Relaxed structures from a DFT study of Ti at the coincidence interface of Mo(110) with bcc Ta(110)

They can include metastable forms and reference structures, such as a clean host or a free molecule. Learned potentials proposed many of the starting structures, and made any amorphous part.

A periodic cell (Mo54Ta32Ti), relaxed in r2SCAN with the first 17 atoms held:
87
Lattice="8.1857 0 0 -2.7286 7.7175 0 -0.6268 1.2572 22.9193" pbc="T T T"
Ta 3.364 1.287 19.558
Ta 6.138 2.074 19.581
Ta 0.764 3.126 19.567
Ta 3.575 4.18 19.581
Ta -1.836 4.964 19.558
Ta 0.819 6.128 19.581
Ta 3.491 6.987 19.611
Ta -2.021 7.843 19.581
Mo 5.173 5.881 21.932
Mo 1.683 8.348 21.932
Mo 3.439 3.192 22.01
Mo 6.141 3.328 22.01
Mo -0.281 5.822 22.01
Mo 2.494 5.797 21.977
Mo -1.053 8.415 22.01
Mo 4.36 8.436 21.977
Mo 0.693 3.268 22.154
Mo 0.416 0.72 1.311
Mo 3.183 0.692 1.298
Mo 5.889 0.718 1.31
Mo -0.532 3.323 1.298
Mo 2.237 3.292 1.31
Mo 4.955 3.298 1.319
Mo -1.409 5.875 1.314
Mo 1.336 5.854 1.311
Mo 4.058 5.865 1.287
Mo 1.327 2.009 3.521
Mo 4.055 2.011 3.519
Mo 6.784 2.004 3.529
Mo 0.422 4.585 3.527
Mo 3.149 4.58 3.527
Mo 5.87 4.582 3.525
Mo 2.242 7.15 3.523
Mo -0.495 7.153 3.515
Mo 4.967 7.151 3.527
Mo 5.879 0.728 5.745
Mo 1.325 5.861 5.744
Mo 0.417 0.725 5.753
Mo 3.15 0.719 5.767
Mo -0.494 3.297 5.757
Mo 2.235 3.295 5.753
Mo 4.968 3.295 5.75
Mo -1.399 5.867 5.754
Mo 4.054 5.87 5.762
Mo 1.324 2.011 7.979
Mo 4.045 2.021 7.973
Mo 6.779 2.002 7.985
Mo 0.421 4.592 7.982
Mo 3.154 4.564 7.98
Mo 5.88 4.583 7.984
Mo -0.504 7.159 7.964
Ti 2.237 7.154 7.975
Mo 4.987 7.153 7.976
Mo 0.437 0.703 10.19
Mo 3.154 0.717 10.182
Mo 5.884 0.722 10.196
Mo -0.481 3.287 10.182
Mo 2.229 3.297 10.195
Mo 4.969 3.304 10.207
Mo -1.404 5.863 10.187
Mo 1.299 5.872 10.196
Mo 4.034 5.879 10.178
Mo 5.801 4.48 12.434
Ta 6.893 1.948 12.471
Ta 1.414 1.997 12.534
Ta 4.116 2.1 12.475
Ta 0.29 4.563 12.503
Ta 3.049 4.669 12.489
Ta 4.997 7.028 12.496
Ta 2.2 7.24 12.537
Ta -0.498 7.138 12.58
Ta -1.851 5.187 14.936
Ta 3.403 1.089 14.979
Ta 6.068 2.179 15.033
Ta 0.714 3.162 15.031
Ta 3.588 3.97 15.041
Ta 0.908 5.982 14.971
Ta 3.557 6.932 15.018
Ta -2.052 8.05 14.971
Ta 7.55 1.194 17.287
Ta 2.092 2.158 17.294
Ta 4.86 3.115 17.268
Ta -0.578 4.092 17.268
Ta 2.164 5.054 17.294
Ta 4.89 6.021 17.268
Ta -0.596 6.979 17.276
Ta 2.113 7.928 17.282

A slab (Mo54Ta32Ti), relaxed in r2SCAN with the first 17 atoms held:
87
Lattice="8.1857 0 0 -2.7286 7.7175 0 0 0 35.09" pbc="T T F"
Ta 0.708 0.125 13.314
Ta 3.364 1.287 13.292
Ta 6.138 2.074 13.314
Ta 0.764 3.126 13.301
Ta 3.575 4.18 13.314
Ta 6.35 4.964 13.292
Ta 0.819 6.128 13.314
Ta 3.491 6.987 13.344
Mo 4.412 0.63 15.666
Mo 1.676 0.697 15.743
Mo 7.089 0.718 15.71
Mo 3.439 3.192 15.743
Mo 6.141 3.328 15.743
Mo -0.281 5.822 15.743
Mo 2.494 5.797 15.71
Mo 5.173 5.881 15.666
Mo 0.693 3.268 15.888
Ta 4.87 0.217 6.508
Ta 7.596 1.197 6.508
Ta 2.14 2.147 6.511
Ta 4.862 3.119 6.508
Ta -0.603 4.089 6.507
Ta 2.13 5.038 6.51
Ta 4.853 6.019 6.505
Ta -0.597 6.978 6.507
Ta 0.761 0.217 8.708
Ta 3.49 1.194 8.711
Ta 6.221 2.145 8.707
Ta 0.769 3.119 8.717
Ta 3.501 4.092 8.711
Ta 6.233 5.043 8.707
Ta 0.776 6.019 8.709
Ta 3.498 6.977 8.706
Ta 4.849 0.235 11.01
Ta 7.581 1.183 11.013
Ta 2.122 2.161 11.031
Ta 4.866 3.12 11.015
Ta -0.585 4.076 11.018
Ta 2.135 5.06 11.021
Ta 4.872 6.006 11.005
Ta -0.598 6.974 11.014
Mo 2.556 1.946 17.942
Mo 3.43 7.117 17.942
Mo -0.211 1.975 17.963
Mo 5.262 1.971 17.96
Mo 1.607 4.546 17.959
Mo -1.164 4.577 17.958
Mo 4.324 4.552 17.972
Mo -2.039 7.132 17.967
Mo 0.709 7.106 17.963
Mo 1.606 0.68 20.172
Mo 4.334 0.689 20.174
Mo 7.062 0.69 20.186
Mo 0.705 3.255 20.175
Mo 3.432 3.265 20.173
Mo 6.156 3.259 20.177
Mo -0.209 5.832 20.175
Mo 2.515 5.835 20.186
Mo 5.241 5.836 20.184
Mo -0.214 1.976 22.406
Mo 2.518 1.973 22.436
Mo 5.249 1.973 22.414
Mo -1.119 4.546 22.407
Mo 1.603 4.547 22.407
Mo 4.333 4.543 22.398
Mo -2.029 7.122 22.398
Mo 0.701 7.117 22.414
Mo 3.423 7.121 22.407
Mo 1.623 0.707 24.611
Mo 7.078 0.697 24.641
Mo 3.415 3.237 24.612
Mo 6.14 3.25 24.643
Mo 2.512 5.814 24.641
Mo 5.252 5.828 24.623
Mo -0.21 5.85 24.645
Mo 4.36 0.67 24.66
Mo 0.662 3.284 24.682
Mo 2.527 1.967 26.719
Mo -0.222 1.947 26.783
Mo 5.275 1.967 26.798
Mo 1.63 4.564 26.78
Mo 4.323 4.55 26.802
Mo -2.044 7.131 26.802
Mo 0.709 7.092 26.798
Mo 3.413 7.127 26.889
Ti -1.146 4.562 26.978
Mo 5.061 5.961 28.588

A slab (Mo54Ta32Ti), relaxed in r2SCAN with the first 17 atoms held:
87
Lattice="8.1857 0 0 -2.7286 7.7175 0 0 0 35.09" pbc="T T F"
Ta 0.708 0.125 13.314
Ta 3.364 1.287 13.292
Ta 6.138 2.074 13.314
Ta 0.764 3.126 13.301
Ta 3.575 4.18 13.314
Ta 6.35 4.964 13.292
Ta 0.819 6.128 13.314
Ta 3.491 6.987 13.344
Mo 4.412 0.63 15.666
Mo 1.676 0.697 15.743
Mo 7.089 0.718 15.71
Mo 3.439 3.192 15.743
Mo 6.141 3.328 15.743
Mo -0.281 5.822 15.743
Mo 2.494 5.797 15.71
Mo 5.173 5.881 15.666
Mo 0.693 3.268 15.888
Ta 4.87 0.215 6.508
Ta 7.596 1.195 6.509
Ta 2.141 2.146 6.512
Ta 4.862 3.117 6.508
Ta -0.603 4.087 6.508
Ta 2.13 5.036 6.511
Ta 4.852 6.017 6.505
Ta -0.597 6.976 6.507
Ta 0.762 0.216 8.708
Ta 3.49 1.192 8.712
Ta 6.222 2.143 8.707
Ta 0.769 3.117 8.717
Ta 3.501 4.09 8.711
Ta 6.233 5.041 8.707
Ta 0.776 6.018 8.709
Ta 3.498 6.975 8.706
Ta 4.849 0.234 11.01
Ta 7.581 1.182 11.013
Ta 2.122 2.161 11.031
Ta 4.867 3.118 11.015
Ta -0.584 4.075 11.019
Ta 2.135 5.059 11.021
Ta 4.873 6.005 11.005
Ta -0.598 6.973 11.014
Mo 2.561 1.95 17.947
Mo 3.434 7.122 17.946
Mo -0.205 1.978 17.959
Mo 5.266 1.976 17.959
Mo 1.612 4.549 17.96
Mo -1.16 4.58 17.957
Mo 4.327 4.557 17.966
Mo -2.035 7.135 17.966
Mo 0.712 7.11 17.966
Mo 1.61 0.687 20.17
Mo 4.34 0.692 20.183
Mo 7.068 0.695 20.186
Mo 0.709 3.263 20.179
Mo 3.44 3.271 20.173
Mo 6.161 3.264 20.169
Mo -0.202 5.841 20.176
Mo 2.524 5.839 20.183
Mo 5.249 5.84 20.186
Mo -0.207 1.983 22.407
Mo 2.524 1.98 22.433
Mo 5.256 1.977 22.414
Mo 4.343 4.549 22.402
Mo -1.11 4.555 22.418
Mo 1.616 4.557 22.403
Mo -2.021 7.131 22.399
Mo 0.709 7.124 22.405
Mo 3.434 7.123 22.404
Mo 1.645 0.705 24.638
Mo 7.084 0.709 24.635
Mo 0.686 3.281 24.648
Mo 3.425 3.254 24.619
Mo 6.159 3.255 24.64
Mo -0.2 5.843 24.637
Mo 5.251 5.84 24.614
Mo 4.373 0.685 24.652
Mo 2.508 5.839 24.662
Mo 2.513 2.02 26.715
Mo 5.284 1.928 26.79
Mo -0.241 2.009 26.804
Mo 1.611 4.541 26.799
Mo 4.359 4.548 26.799
Mo -2.047 7.143 26.784
Mo -1.093 4.562 26.873
Ti 0.735 7.109 26.915
Mo 3.506 7.108 26.878
Mo 5.365 5.779 28.581

A slab (Mo54Ta32Ti), relaxed in r2SCAN with the first 17 atoms held:
87
Lattice="8.1857 0 0 -2.7286 7.7175 0 0 0 35.09" pbc="T T F"
Ta 0.708 0.125 13.314
Ta 3.364 1.287 13.292
Ta 6.138 2.074 13.314
Ta 0.764 3.126 13.301
Ta 3.575 4.18 13.314
Ta 6.35 4.964 13.292
Ta 0.819 6.128 13.314
Ta 3.491 6.987 13.344
Mo 4.412 0.63 15.666
Mo 1.676 0.697 15.743
Mo 7.089 0.718 15.71
Mo 3.439 3.192 15.743
Mo 6.141 3.328 15.743
Mo -0.281 5.822 15.743
Mo 2.494 5.797 15.71
Mo 5.173 5.881 15.666
Mo 0.693 3.268 15.888
Ta 4.871 0.215 6.508
Ta 7.596 1.195 6.509
Ta 2.141 2.146 6.512
Ta 4.862 3.117 6.508
Ta -0.602 4.088 6.508
Ta 2.13 5.037 6.511
Ta 4.853 6.017 6.506
Ta -0.597 6.976 6.508
Ta 0.762 0.216 8.709
Ta 3.49 1.193 8.712
Ta 6.222 2.143 8.708
Ta 0.769 3.117 8.717
Ta 3.502 4.09 8.711
Ta 6.233 5.041 8.708
Ta 0.777 6.018 8.71
Ta 3.498 6.975 8.706
Ta 4.85 0.234 11.01
Ta 7.581 1.181 11.013
Ta 2.122 2.16 11.031
Ta 4.867 3.119 11.016
Ta -0.584 4.075 11.019
Ta 2.135 5.059 11.022
Ta 4.873 6.005 11.006
Ta -0.598 6.973 11.015
Mo 2.557 1.946 17.947
Mo 3.43 7.118 17.943
Mo -0.21 1.975 17.964
Mo 5.262 1.972 17.961
Mo 1.609 4.546 17.961
Mo -1.165 4.577 17.956
Mo 4.325 4.552 17.97
Mo -2.038 7.132 17.965
Mo 0.707 7.107 17.965
Mo 1.604 0.682 20.172
Mo 4.337 0.687 20.176
Mo 7.064 0.689 20.184
Mo 0.703 3.257 20.171
Mo 3.431 3.266 20.172
Mo 6.155 3.258 20.177
Mo -0.209 5.834 20.175
Mo 2.517 5.834 20.184
Mo 5.24 5.836 20.184
Mo -0.214 1.97 22.413
Mo 2.518 1.972 22.424
Mo 5.244 1.975 22.411
Mo -1.118 4.544 22.407
Mo 1.608 4.548 22.412
Mo 4.336 4.544 22.405
Mo -2.029 7.118 22.406
Mo 0.697 7.119 22.41
Mo 3.422 7.121 22.406
Mo 1.616 0.699 24.641
Mo 7.068 0.702 24.64
Mo 3.418 3.246 24.641
Mo 6.152 3.248 24.639
Mo -0.202 5.84 24.64
Mo 2.504 5.822 24.639
Mo 5.243 5.833 24.607
Mo 4.351 0.676 24.66
Mo 0.682 3.27 24.66
Mo 2.518 1.971 26.744
Mo -0.246 1.994 26.801
Mo 5.275 1.953 26.805
Mo 4.333 4.538 26.784
Mo -1.142 4.559 26.843
Mo 1.58 4.57 26.8
Mo -2.03 7.125 26.784
Mo 0.722 7.094 26.804
Mo 3.442 7.106 26.845
Ti 5.238 5.839 28.682

A slab (Mo55Ta32Ti), relaxed in r2SCAN with the first 17 atoms held:
88
Lattice="8.1857 0 0 -2.7286 7.7175 0 0 0 35.09" pbc="T T F"
Ta 0.708 0.125 13.314
Ta 3.364 1.287 13.292
Ta 6.138 2.074 13.314
Ta 0.764 3.126 13.301
Ta 3.575 4.18 13.314
Ta 6.35 4.964 13.292
Ta 0.819 6.128 13.314
Ta 3.491 6.987 13.344
Mo 4.412 0.63 15.666
Mo 1.676 0.697 15.743
Mo 7.089 0.718 15.71
Mo 3.439 3.192 15.743
Mo 6.141 3.328 15.743
Mo -0.281 5.822 15.743
Mo 2.494 5.797 15.71
Mo 5.173 5.881 15.666
Mo 0.693 3.268 15.888
Ti 0.762 3.121 4.635
Ta 4.841 0.238 6.454
Ta 7.597 1.197 6.458
Ta 4.86 3.118 6.461
Ta 2.126 5.038 6.459
Ta 4.879 5.998 6.451
Ta -0.598 6.979 6.46
Ta 2.174 2.125 6.559
Ta -0.639 4.114 6.557
Ta 0.751 0.203 8.701
Ta 3.49 1.193 8.725
Ta 6.211 2.131 8.7
Ta 3.511 4.105 8.703
Ta 6.231 5.043 8.72
Ta 0.784 6.033 8.703
Ta 3.497 6.977 8.662
Ta 0.768 3.119 8.784
Ta 4.858 0.229 11.005
Ta 7.58 1.182 11.011
Ta 2.119 2.163 11.037
Ta 4.865 3.119 11.014
Ta -0.584 4.076 11.025
Ta 2.135 5.059 11.019
Ta 4.864 6.012 11
Ta -0.598 6.975 11.012
Mo 2.556 1.945 17.946
Mo 3.429 7.117 17.946
Mo -0.211 1.975 17.963
Mo 5.262 1.97 17.959
Mo 1.607 4.545 17.96
Mo -1.164 4.576 17.957
Mo 4.324 4.551 17.971
Mo -2.039 7.131 17.966
Mo 0.708 7.105 17.964
Mo 1.603 0.68 20.171
Mo 4.335 0.687 20.181
Mo 7.064 0.688 20.184
Mo 0.704 3.254 20.177
Mo 3.431 3.266 20.171
Mo 6.154 3.257 20.177
Mo -0.21 5.833 20.174
Mo 2.517 5.832 20.184
Mo 5.24 5.834 20.184
Mo -0.217 1.974 22.408
Mo 2.518 1.971 22.435
Mo 5.247 1.97 22.407
Mo -1.121 4.545 22.411
Mo 1.603 4.549 22.408
Mo 4.334 4.54 22.403
Mo -2.028 7.12 22.403
Mo 0.701 7.116 22.406
Mo 3.426 7.117 22.41
Mo 1.621 0.706 24.624
Mo 7.073 0.698 24.647
Mo 3.413 3.236 24.624
Mo 6.146 3.249 24.646
Mo -0.207 5.843 24.648
Mo 2.509 5.816 24.647
Mo 5.243 5.832 24.624
Mo 4.359 0.669 24.659
Mo 0.674 3.274 24.659
Mo 2.518 1.97 26.721
Mo 5.277 1.945 26.801
Mo -0.245 1.999 26.797
Mo 4.333 4.539 26.802
Mo 1.573 4.565 26.798
Mo -2.03 7.122 26.803
Mo 0.731 7.095 26.801
Mo -1.142 4.56 26.89
Mo 3.443 7.103 26.893
Mo 5.239 5.834 28.588

A slab (Mo54Ta32Ti), relaxed in r2SCAN with the first 17 atoms held:
87
Lattice="8.1857 0 0 -2.7286 7.7175 0 0 0 35.09" pbc="T T F"
Ta 0.708 0.125 13.314
Ta 3.364 1.287 13.292
Ta 6.138 2.074 13.314
Ta 0.764 3.126 13.301
Ta 3.575 4.18 13.314
Ta 6.35 4.964 13.292
Ta 0.819 6.128 13.314
Ta 3.491 6.987 13.344
Mo 4.412 0.63 15.666
Mo 1.676 0.697 15.743
Mo 7.089 0.718 15.71
Mo 3.439 3.192 15.743
Mo 6.141 3.328 15.743
Mo -0.281 5.822 15.743
Mo 2.494 5.797 15.71
Mo 5.173 5.881 15.666
Mo 0.693 3.268 15.888
Ta 4.871 0.215 6.508
Ta 7.596 1.196 6.508
Ta 2.141 2.146 6.512
Ta 4.862 3.118 6.508
Ta -0.602 4.088 6.508
Ta 2.13 5.037 6.511
Ta 4.853 6.017 6.505
Ta -0.597 6.977 6.507
Ta 0.762 0.216 8.708
Ta 3.49 1.193 8.712
Ta 6.222 2.143 8.707
Ta 0.769 3.117 8.717
Ta 3.502 4.091 8.711
Ta 6.233 5.042 8.707
Ta 0.777 6.018 8.709
Ta 3.498 6.976 8.706
Ta 4.85 0.234 11.01
Ta 7.582 1.182 11.013
Ta 2.122 2.161 11.031
Ta 4.867 3.119 11.015
Ta -0.585 4.076 11.019
Ta 2.135 5.059 11.021
Ta 4.873 6.006 11.005
Ta -0.598 6.973 11.014
Mo 2.561 1.948 17.947
Mo 3.435 7.12 17.945
Mo -0.208 1.978 17.962
Mo 5.263 1.973 17.963
Mo 1.613 4.545 17.963
Mo -1.162 4.58 17.958
Mo 4.33 4.556 17.966
Mo -2.033 7.135 17.966
Mo 0.712 7.107 17.963
Mo 1.608 0.682 20.171
Mo 4.345 0.688 20.177
Mo 7.07 0.693 20.183
Mo 0.707 3.261 20.172
Mo 3.433 3.263 20.182
Mo 6.159 3.262 20.178
Mo -0.202 5.836 20.174
Mo 2.525 5.835 20.186
Mo 5.246 5.838 20.19
Mo -0.206 1.975 22.416
Mo 2.533 1.987 22.414
Mo 5.254 1.979 22.404
Mo -1.115 4.549 22.407
Mo 4.344 4.547 22.405
Mo 1.615 4.554 22.404
Mo -2.021 7.121 22.399
Mo 0.706 7.124 22.414
Mo 3.432 7.12 22.406
Ti 1.626 0.705 24.625
Mo 7.055 0.704 24.641
Mo 3.412 3.23 24.634
Mo -0.186 5.82 24.642
Mo 5.253 5.838 24.62
Mo 4.379 0.672 24.657
Mo 0.678 3.291 24.658
Mo 6.15 3.257 24.651
Mo 2.523 5.818 24.651
Mo 2.541 2 26.749
Mo -0.225 2.004 26.783
Mo 5.278 1.96 26.81
Mo 1.594 4.569 26.809
Mo 4.35 4.555 26.812
Mo -2.014 7.136 26.79
Mo 0.736 7.11 26.784
Mo -1.13 4.573 26.893
Mo 3.461 7.116 26.895
Mo 5.259 5.855 28.585

A slab (Mo54Ta32Ti), relaxed in r2SCAN with the first 17 atoms held:
87
Lattice="8.1857 0 0 -2.7286 7.7175 0 0 0 35.09" pbc="T T F"
Ta 0.708 0.125 13.314
Ta 3.364 1.287 13.292
Ta 6.138 2.074 13.314
Ta 0.764 3.126 13.301
Ta 3.575 4.18 13.314
Ta 6.35 4.964 13.292
Ta 0.819 6.128 13.314
Ta 3.491 6.987 13.344
Mo 4.412 0.63 15.666
Mo 1.676 0.697 15.743
Mo 7.089 0.718 15.71
Mo 3.439 3.192 15.743
Mo 6.141 3.328 15.743
Mo -0.281 5.822 15.743
Mo 2.494 5.797 15.71
Mo 5.173 5.881 15.666
Mo 0.693 3.268 15.888
Ta 4.872 0.214 6.508
Ta 7.597 1.195 6.509
Ta 2.142 2.145 6.512
Ta 4.863 3.117 6.508
Ta -0.601 4.087 6.508
Ta 2.131 5.036 6.511
Ta 4.854 6.016 6.506
Ta -0.596 6.976 6.508
Ta 0.762 0.215 8.709
Ta 3.49 1.192 8.712
Ta 6.223 2.142 8.708
Ta 0.77 3.117 8.717
Ta 3.502 4.09 8.711
Ta 6.234 5.041 8.708
Ta 0.777 6.017 8.71
Ta 3.499 6.975 8.706
Ta 4.85 0.233 11.01
Ta 7.582 1.181 11.013
Ta 2.122 2.16 11.031
Ta 4.867 3.118 11.015
Ta -0.584 4.075 11.018
Ta 2.136 5.059 11.021
Ta 4.874 6.005 11.006
Ta -0.597 6.973 11.014
Mo 2.56 1.95 17.948
Mo 3.43 7.124 17.941
Mo -0.208 1.98 17.963
Mo 5.265 1.976 17.959
Mo -1.161 4.58 17.952
Mo 1.61 4.55 17.959
Mo 4.327 4.557 17.971
Mo -2.036 7.135 17.966
Mo 0.711 7.109 17.963
Mo 1.609 0.69 20.171
Mo 4.34 0.694 20.181
Mo 7.07 0.694 20.187
Mo 0.708 3.262 20.176
Mo 3.433 3.271 20.172
Mo 6.156 3.265 20.18
Mo -0.207 5.842 20.178
Mo 2.523 5.838 20.187
Mo 5.244 5.842 20.175
Mo -0.213 1.984 22.405
Mo 2.523 1.98 22.434
Mo 5.253 1.977 22.404
Mo 4.338 4.548 22.41
Mo -1.118 4.556 22.412
Mo 1.607 4.559 22.405
Mo -2.022 7.131 22.41
Mo 0.708 7.125 22.402
Mo 3.432 7.125 22.411
Mo 1.624 0.711 24.613
Mo 7.075 0.705 24.637
Mo 3.421 3.252 24.613
Mo 6.155 3.262 24.635
Mo -0.202 5.849 24.636
Mo 2.515 5.831 24.636
Mo 5.248 5.842 24.622
Mo 4.352 0.688 24.674
Mo 0.693 3.275 24.673
Mo -0.271 2.011 26.79
Ti 2.524 1.981 26.822
Mo 5.314 1.955 26.791
Mo 4.328 4.536 26.792
Mo 1.566 4.607 26.789
Mo -2.012 7.147 26.792
Mo 0.75 7.076 26.791
Mo -1.157 4.584 26.886
Mo 3.472 7.1 26.889
Mo 5.247 5.844 28.582

A slab (Mo55Ta32Ti, net moment 1.9 μB), relaxed in r2SCAN with the first 17 atoms held:
88
Lattice="8.1857 0 0 -2.7286 7.7175 0 0 0 35.09" pbc="T T F"
Ta 0.708 0.125 13.314
Ta 3.364 1.287 13.292
Ta 6.138 2.074 13.314
Ta 0.764 3.126 13.301
Ta 3.575 4.18 13.314
Ta 6.35 4.964 13.292
Ta 0.819 6.128 13.314
Ta 3.491 6.987 13.344
Mo 4.412 0.63 15.666
Mo 1.676 0.697 15.743
Mo 7.089 0.718 15.71
Mo 3.439 3.192 15.743
Mo 6.141 3.328 15.743
Mo -0.281 5.822 15.743
Mo 2.494 5.797 15.71
Mo 5.173 5.881 15.666
Mo 0.693 3.268 15.888
Ti 0.765 3.103 4.556
Ta 4.839 0.238 6.456
Ta 7.588 1.184 6.453
Ta 4.863 3.117 6.463
Ta 2.133 5.048 6.454
Ta 4.88 5.995 6.454
Ta -0.6 6.979 6.462
Ta 2.173 2.126 6.564
Ta -0.633 4.111 6.559
Ta 0.756 0.209 8.702
Ta 3.505 1.182 8.739
Ta 6.215 2.137 8.701
Ta 3.507 4.098 8.704
Ta 6.217 5.053 8.735
Ta 0.78 6.026 8.703
Ta 3.497 6.976 8.668
Ta 0.768 3.119 8.772
Ta 4.857 0.23 11.005
Ta 7.58 1.181 11.011
Ta 2.119 2.163 11.034
Ta 4.866 3.119 11.01
Ta -0.583 4.075 11.022
Ta 2.135 5.06 11.02
Ta 4.865 6.011 11
Ta -0.599 6.975 11.008
Mo 2.559 1.948 17.945
Mo 3.431 7.12 17.946
Mo -0.209 1.977 17.963
Mo 5.264 1.973 17.959
Mo 1.609 4.548 17.959
Mo -1.162 4.579 17.957
Mo 4.326 4.554 17.971
Mo -2.038 7.133 17.966
Mo 0.71 7.108 17.963
Mo 1.606 0.683 20.17
Mo 4.338 0.69 20.181
Mo 7.067 0.691 20.184
Mo 0.707 3.258 20.177
Mo 3.433 3.269 20.171
Mo 6.157 3.261 20.176
Mo -0.208 5.836 20.174
Mo 2.52 5.836 20.184
Mo 5.243 5.838 20.183
Mo -0.214 1.977 22.408
Mo 2.521 1.975 22.435
Mo 5.25 1.973 22.406
Mo -1.118 4.549 22.411
Mo 4.337 4.544 22.402
Mo 1.606 4.553 22.408
Mo -2.025 7.124 22.402
Mo 0.704 7.12 22.406
Mo 3.428 7.121 22.41
Mo 1.624 0.71 24.624
Mo 7.076 0.702 24.647
Mo 3.416 3.241 24.624
Mo 6.15 3.253 24.647
Mo -0.203 5.847 24.648
Mo 2.512 5.821 24.647
Mo 5.246 5.836 24.623
Mo 4.362 0.674 24.659
Mo 0.678 3.278 24.659
Mo 2.521 1.975 26.719
Mo 5.28 1.949 26.8
Mo -0.243 2.004 26.796
Mo 4.337 4.544 26.802
Mo 1.576 4.57 26.797
Mo -2.028 7.126 26.803
Mo 0.734 7.1 26.801
Mo -1.139 4.565 26.889
Mo 3.447 7.107 26.892
Mo 5.244 5.838 28.59
